Relaxed surfaces of TiRe2W (R-3m)

Miller indices refer to the conventional cell with roughly a = 4.4 Å, c = 21.6 Å. A slab's termination, or an adsorbate's site, needn't be the most stable one. Unless it was free, the lattice is the bulk crystal's, which may come from another functional.

A (11-20) slab (20 Re, 10 Ti and 10 W atoms), relaxed in r2SCAN:
40
Lattice="7.6315 0 0 -2.554 7.2076 0 0 0 23.5697" pbc="T T F"
Ti 2.559 0.914 7.35
Ti 2.518 6.294 7.35
W 0.028 2.711 7.438
W 5.05 4.497 7.438
Re 0 0 7.486
Re 5.142 1.856 7.481
Re 2.539 3.604 7.481
Re -0.064 5.351 7.481
W 6.329 0.879 9.548
W -1.252 6.329 9.548
Re 3.816 0 9.576
Re 1.243 1.802 9.584
Ti 3.796 2.687 9.577
Re -1.277 3.604 9.579
Ti 1.282 4.521 9.577
Re 3.835 5.405 9.584
Re 0 0 11.785
Ti 2.564 0.895 11.785
Re 5.117 1.819 11.785
W 0.019 2.702 11.785
Re 2.539 3.604 11.785
W 5.058 4.506 11.785
Re -0.04 5.388 11.785
Ti 2.514 6.312 11.785
Re 3.816 0 13.993
W 6.329 0.879 14.022
Re 1.243 1.802 13.986
Ti 3.796 2.687 13.992
Re -1.277 3.604 13.991
Ti 1.282 4.521 13.992
Re 3.835 5.405 13.986
W -1.252 6.329 14.022
Re 0 0 16.083
Re 5.142 1.856 16.089
W 0.028 2.711 16.132
Re 2.539 3.604 16.088
W 5.05 4.497 16.132
Re -0.064 5.351 16.089
Ti 2.559 0.914 16.22
Ti 2.518 6.294 16.22

A (01-18) slab (20 Re, 10 Ti and 10 W atoms), relaxed in r2SCAN:
40
Lattice="4.4148 0 0 0 12.4777 0 0 0 23.6178" pbc="T T F"
Ti 0 1.486 7.415
Ti 0 4.664 7.352
Re 2.207 3.075 7.53
Re 2.207 6.298 7.529
W 0 7.799 7.458
Re 2.207 9.337 7.474
W 0 10.886 7.509
Re 2.207 12.352 7.482
W 2.207 4.614 9.532
Ti 2.207 1.509 9.574
Re 0 3.1 9.637
Re 0 6.204 9.592
W 2.207 7.787 9.618
Re 0 9.31 9.591
Ti 2.207 10.912 9.624
Re 0 12.451 9.621
W 0 1.523 11.802
Re 2.207 3.087 11.809
W 0 4.65 11.816
Re 2.207 6.179 11.775
Ti 0 7.764 11.815
Re 2.207 9.326 11.809
Ti 0 10.887 11.803
Re 2.207 12.472 11.843
Re 0 3.074 13.98
Ti 2.207 4.664 14.044
Re 0 6.201 13.997
Ti 2.207 7.74 13.994
Re 0 9.341 14.027
W 2.207 10.864 14
Re 0 12.448 14.026
W 2.207 1.56 14.086
Re 2.207 3.098 16.088
Re 2.207 6.299 16.136
W 0 7.765 16.109
Re 2.207 9.314 16.144
Re 2.207 12.354 16.089
Ti 0 4.687 16.203
W 0 10.852 16.16
Ti 0 1.509 16.266

A (0001) slab (16 Re, 8 Ti and 8 W atoms), relaxed in r2SCAN:
32
Lattice="4.4148 0 0 0 7.6467 0 0 0 29.1265" pbc="T T F"
Re 0 0.046 7.668
Ti 2.207 1.334 8.322
Ti 0 5.055 8.329
Re 2.207 6.352 9.186
Re 0 2.576 9.273
W 2.207 3.841 9.942
W 0 0.002 10.043
Re 2.207 1.257 10.969
Re 0 5.116 10.954
W 0 2.552 11.901
W 2.207 6.375 11.887
Re 2.207 3.82 12.697
Re 0 0.006 12.763
Ti 2.207 1.275 13.692
Ti 0 5.1 13.683
Re 0 2.571 14.567
Re 2.207 6.35 14.559
Ti 0 -0.001 15.434
Ti 2.207 3.821 15.444
Re 2.207 1.268 16.363
Re 0 5.101 16.429
W 0 2.546 17.24
W 2.207 6.369 17.226
Re 0 0.017 18.157
Re 2.207 3.805 18.172
W 2.207 1.273 19.083
W 0 5.081 19.185
Re 0 2.57 19.941
Re 2.207 6.345 19.854
Ti 2.207 3.866 20.797
Ti 0 7.588 20.805
Re 2.207 1.228 21.458

A (10-11) slab (24 Re, 12 Ti and 12 W atoms), relaxed in r2SCAN:
48
Lattice="4.4148 0 0 0 14.6105 0 0 0 26.0342" pbc="T T F"
Re 0 0.031 7.604
Ti 2.207 4.537 7.941
Ti 0 12.067 7.906
Re 2.207 2.012 8.479
Re 0 9.251 8.497
W 2.207 13.926 8.771
W 0 6.673 8.878
Re 0 4.02 9.239
Re 2.207 11.356 9.221
W 0 1.369 9.689
W 2.207 8.663 9.656
Re 2.207 6.016 10.117
Re 0 13.292 10.225
Ti 0 10.621 10.638
Ti 2.207 3.325 10.691
Re 0 7.939 11.135
Re 2.207 0.647 11.167
Ti 0 5.284 11.623
Ti 2.207 12.595 11.61
Re 2.207 9.927 12.046
Re 0 2.629 12.098
W 2.207 7.284 12.533
W 0 14.589 12.548
Re 2.207 4.653 13.017
Re 0 11.958 13.017
W 2.207 2.023 13.501
W 0 9.328 13.487
Re 0 6.677 13.936
Re 2.207 13.99 13.988
Ti 0 4.022 14.411
Ti 2.207 11.321 14.424
Re 0 1.368 14.899
Re 2.207 8.659 14.868
Ti 2.207 5.982 15.343
Ti 0 13.295 15.396
Re 0 10.624 15.809
Re 2.207 3.29 15.917
W 0 7.938 16.346
W 2.207 0.643 16.378
Re 0 5.286 16.795
Re 2.207 12.56 16.814
W 0 2.633 17.156
W 2.207 9.991 17.263
Re 0 0.056 17.537
Re 2.207 7.294 17.555
Ti 2.207 4.769 18.093
Ti 0 11.85 18.128
Re 0 9.275 18.43

A (01-12) slab (12 Re, 6 Ti and 6 W atoms), relaxed in r2SCAN:
24
Lattice="4.4148 0 0 0 7.6315 0 0 0 25.5764" pbc="T T F"
Re 0 7.439 7.693
Ti 0 2.543 8.359
W 2.207 6.357 8.457
Re 2.207 1.28 9.205
Re 0 5.06 9.251
W 2.207 3.774 9.952
Ti 0 0.012 10.096
Re 0 2.555 10.978
Re 2.207 6.31 10.995
Ti 2.207 1.261 11.857
W 0 5.086 11.897
Re 2.207 3.801 12.788
Re 0 7.616 12.788
W 0 2.515 13.68
Ti 2.207 6.34 13.719
Re 2.207 1.291 14.581
Re 0 5.046 14.599
Ti 0 7.589 15.48
W 2.207 3.827 15.625
Re 0 2.541 16.326
Re 2.207 6.321 16.372
W 2.207 1.244 17.119
Ti 0 5.058 17.217
Re 0 0.162 17.884

A (01-15) slab (32 Re, 16 Ti and 16 W atoms), relaxed in r2SCAN:
64
Lattice="8.8297 0 0 2.2074 9.6098 0 0 0 26.1876" pbc="T T F"
Re 8.819 7.949 7.689
Ti 2.244 6.437 7.829
Ti 6.581 6.433 7.827
Re 4.402 4.868 8.245
Re 8.843 4.953 8.227
W 2.183 3.494 8.552
W 6.644 3.494 8.565
Re 4.422 1.957 8.883
Re 8.828 1.97 8.89
W 6.621 0.456 9.124
W 2.207 0.459 9.192
Re 2.206 8.578 9.506
Re 6.624 8.579 9.5
Ti 4.413 7.07 9.778
Ti 8.829 7.016 9.886
Re 6.613 5.536 10.247
Re 2.217 5.533 10.253
Ti 4.411 4.046 10.605
Ti 8.835 4.042 10.624
Re 2.209 2.468 10.932
Re 6.622 2.497 10.943
W 4.43 1.017 11.293
W 8.815 1.014 11.295
Re 4.411 9.091 11.623
Re 8.834 9.107 11.641
W 2.213 7.564 11.988
W 6.616 7.562 11.985
Re 4.416 6.094 12.393
Re 8.828 6.08 12.427
Ti 2.211 4.529 12.747
Ti 6.619 4.519 12.731
Re 4.408 3.009 13.094
Re 8.836 3.003 13.094
Ti 2.204 1.483 13.441
Ti 6.625 1.493 13.457
Re 2.206 9.528 13.795
Re 6.624 9.542 13.761
W 4.409 8.058 14.2
W 8.836 8.06 14.202
Re 6.618 6.515 14.547
Re 2.211 6.531 14.565
W 4.429 4.998 14.893
W 8.815 4.995 14.895
Re 6.622 3.515 15.245
Re 2.206 3.544 15.255
Ti 4.41 1.97 15.564
Ti 8.833 1.966 15.583
Re 2.198 0.479 15.934
Re 6.632 0.476 15.941
Ti 6.623 8.606 16.302
Ti 2.209 8.552 16.41
Re 4.416 7.044 16.682
Re 8.828 7.043 16.688
W 2.208 5.553 16.996
W 6.624 5.556 17.063
Re 4.416 4.042 17.297
Re 8.822 4.055 17.305
W 2.232 2.518 17.636
W 6.6 2.518 17.623
Re 8.842 1.144 17.943
Re 4.402 1.059 17.961
Ti 4.378 9.184 18.359
Ti 8.871 9.189 18.361
Re 6.633 7.673 18.499

A (12-38) slab (36 Re, 18 Ti and 18 W atoms), relaxed in r2SCAN:
72
Lattice="8.8165 0 0 4.395 10.8114 0 0 0 24.9659" pbc="T T F"
Ti 6.591 9.846 7.446
Ti 6.597 4.381 7.488
W 2.172 4.465 7.535
Re 6.522 1.681 7.573
Re 2.254 1.824 7.584
Re 10.965 7.141 7.557
Re 6.637 7.16 7.613
W 11.011 9.795 7.582
W 4.416 2.694 8.635
Ti 8.78 2.674 8.608
Re 4.36 5.337 8.639
Ti 4.417 8.097 8.645
W 8.761 8.081 8.616
Re 8.795 10.742 8.641
Re 8.818 5.373 8.663
Re 13.191 10.783 8.655
W 2.158 0.904 9.905
Ti 6.612 0.928 9.927
Re 2.163 3.624 9.934
Re 6.612 3.606 9.938
Ti 6.575 6.305 9.915
W 11.026 6.349 9.938
Re 10.993 9.021 9.94
Re 6.593 9.034 9.951
Re 4.346 1.798 11.18
Re 8.834 1.817 11.219
Ti 4.389 4.513 11.206
W 8.783 4.503 11.183
Re 4.375 7.21 11.213
Re 8.803 7.226 11.186
Ti 4.363 9.911 11.204
W 8.805 9.93 11.201
Ti 6.576 2.695 12.448
W 2.199 2.697 12.512
Re 6.618 5.416 12.488
Re 10.962 5.38 12.478
W 6.564 8.098 12.454
Ti 11.004 8.1 12.518
Re 6.579 10.803 12.483
Re 10.988 10.803 12.483
Re 8.746 8.979 13.747
Ti 4.4 0.885 13.762
W 8.775 0.865 13.765
Re 4.388 3.585 13.753
Re 8.778 3.569 13.78
Ti 4.374 6.282 13.759
W 8.797 6.292 13.783
Re 4.418 8.998 13.786
Re 2.171 1.762 15.015
Re 6.587 1.774 15.026
W 6.555 4.447 15.028
Re 6.601 7.171 15.032
Re 10.968 7.189 15.028
Ti 10.969 9.867 15.039
Ti 2.189 4.49 15.05
W 6.606 9.892 15.061
Re 4.389 0.012 16.311
Re 8.785 0.053 16.325
Ti 4.347 2.698 16.321
Re 8.763 5.422 16.303
Re 4.403 5.458 16.327
W 4.348 8.101 16.331
W 8.819 2.714 16.35
Ti 8.8 8.121 16.358
W 6.569 1 17.384
Re 2.127 3.636 17.352
Re 6.616 3.654 17.409
W 6.592 6.33 17.431
Re 6.51 8.971 17.382
Re 11.058 9.114 17.393
Ti 2.173 0.949 17.52
Ti 10.983 6.414 17.478

A (1 0 -1 16) slab (36 Re, 18 Ti and 18 W atoms), relaxed in r2SCAN:
72
Lattice="4.4148 0 0 0 21.6228 0 0 0 24.9861" pbc="T T F"
Ti 0 7.994 7.439
Ti 0 13.519 7.491
W 0 2.56 7.554
Re 0 5.293 7.622
Re 0 10.779 7.566
Re 0 16.217 7.587
W 0 18.843 7.629
Re 0 21.544 7.621
Re 2.207 3.496 8.6
W 2.207 6.274 8.581
Ti 2.207 11.732 8.597
W 2.207 0.834 8.682
Re 2.207 8.943 8.654
Re 2.207 14.445 8.703
Ti 2.207 17.116 8.697
Re 2.207 19.788 8.663
W 0 9.944 9.848
Re 0 7.223 9.911
Re 0 12.632 9.943
Ti 0 15.364 9.927
Re 0 1.826 9.953
W 0 4.496 9.967
Re 0 18.037 10.003
Ti 0 20.727 10.013
Re 2.207 5.417 11.135
Ti 2.207 2.694 11.241
W 2.207 8.113 11.18
Re 2.207 10.82 11.159
W 2.207 13.549 11.163
Re 2.207 0.013 11.253
Re 2.207 16.236 11.291
Ti 2.207 18.937 11.255
Re 0 9.015 12.422
Ti 0 0.89 12.513
Re 0 3.6 12.493
Ti 0 6.311 12.473
W 0 11.71 12.462
Re 0 14.412 12.493
W 0 17.113 12.524
Re 0 19.808 12.564
Ti 2.207 4.506 13.745
Re 2.207 7.188 13.733
Ti 2.207 9.886 13.731
Re 2.207 12.587 13.695
W 2.207 15.274 13.823
Re 2.207 18.004 13.827
W 2.207 20.71 13.806
Re 2.207 1.784 13.851
W 0 2.704 15.019
Re 0 5.374 15.033
Ti 0 8.097 14.973
Re 0 10.786 14.983
Re 0 16.192 15.043
Ti 0 13.46 15.059
W 0 18.879 15.139
Re 0 21.6 15.075
W 2.207 6.366 16.304
Re 2.207 9.036 16.323
Ti 2.207 11.707 16.289
Re 2.207 14.378 16.283
Re 2.207 19.881 16.332
W 2.207 0.926 16.406
Re 2.207 3.704 16.386
Ti 2.207 17.091 16.389
Re 0 1.908 17.364
W 0 4.64 17.432
Re 0 7.279 17.365
W 0 9.981 17.357
Re 0 12.607 17.399
Re 0 18.044 17.42
Ti 0 15.304 17.495
Ti 0 20.83 17.547

A (10-10) slab (36 Re, 18 Ti and 18 W atoms), relaxed in r2SCAN:
72
Lattice="4.4148 0 0 0 21.5797 0 0 0 24.9356" pbc="T T F"
Ti 0 2.816 7.438
Ti 0 18.899 7.441
W 0 8.269 7.539
Re 0 21.568 7.545
Re 0 5.599 7.552
Re 0 10.88 7.586
W 0 13.491 7.556
Re 0 16.103 7.579
Re 2.207 1.797 8.613
Ti 2.207 4.512 8.596
Re 2.207 7.253 8.605
Ti 2.207 9.93 8.649
W 2.207 15.311 8.621
Re 2.207 18.006 8.643
W 2.207 20.646 8.567
Re 2.207 12.627 8.661
W 0 0.899 9.846
Re 0 3.583 9.879
W 0 6.256 9.903
Re 0 8.959 9.942
Ti 0 17.07 9.91
Re 0 19.769 9.919
Ti 0 11.648 9.973
Re 0 14.355 9.953
Ti 2.207 2.694 11.146
Re 2.207 21.56 11.143
Re 2.207 5.422 11.158
W 2.207 8.106 11.197
Re 2.207 10.775 11.232
W 2.207 13.448 11.223
Re 2.207 16.124 11.2
Ti 2.207 18.846 11.167
Re 0 1.763 12.424
Ti 0 4.469 12.42
W 0 20.651 12.425
Re 0 7.193 12.468
Ti 0 9.917 12.515
Re 0 12.624 12.512
W 0 15.316 12.511
Re 0 17.983 12.468
W 2.207 0.938 13.713
Re 2.207 3.611 13.704
W 2.207 6.281 13.738
Re 2.207 19.842 13.735
Re 2.207 8.964 13.777
Ti 2.207 11.692 13.79
Re 2.207 14.406 13.793
Ti 2.207 17.12 13.768
Re 0 0.032 14.982
Ti 0 2.739 14.963
Re 0 5.428 14.994
W 0 8.131 15.032
Re 0 16.197 15.016
Ti 0 18.896 15.026
Re 0 10.804 15.056
W 0 13.487 15.089
Re 2.207 1.759 16.274
Ti 2.207 4.457 16.286
Re 2.207 7.134 16.33
Ti 2.207 9.875 16.34
Re 2.207 12.589 16.323
Re 2.207 17.961 16.293
W 2.207 20.655 16.315
W 2.207 15.32 16.369
Re 0 3.507 17.349
W 0 0.895 17.379
W 0 6.118 17.397
Re 0 8.788 17.383
Re 0 14.398 17.391
Re 0 19.863 17.356
Ti 0 11.57 17.497
Ti 0 17.067 17.494
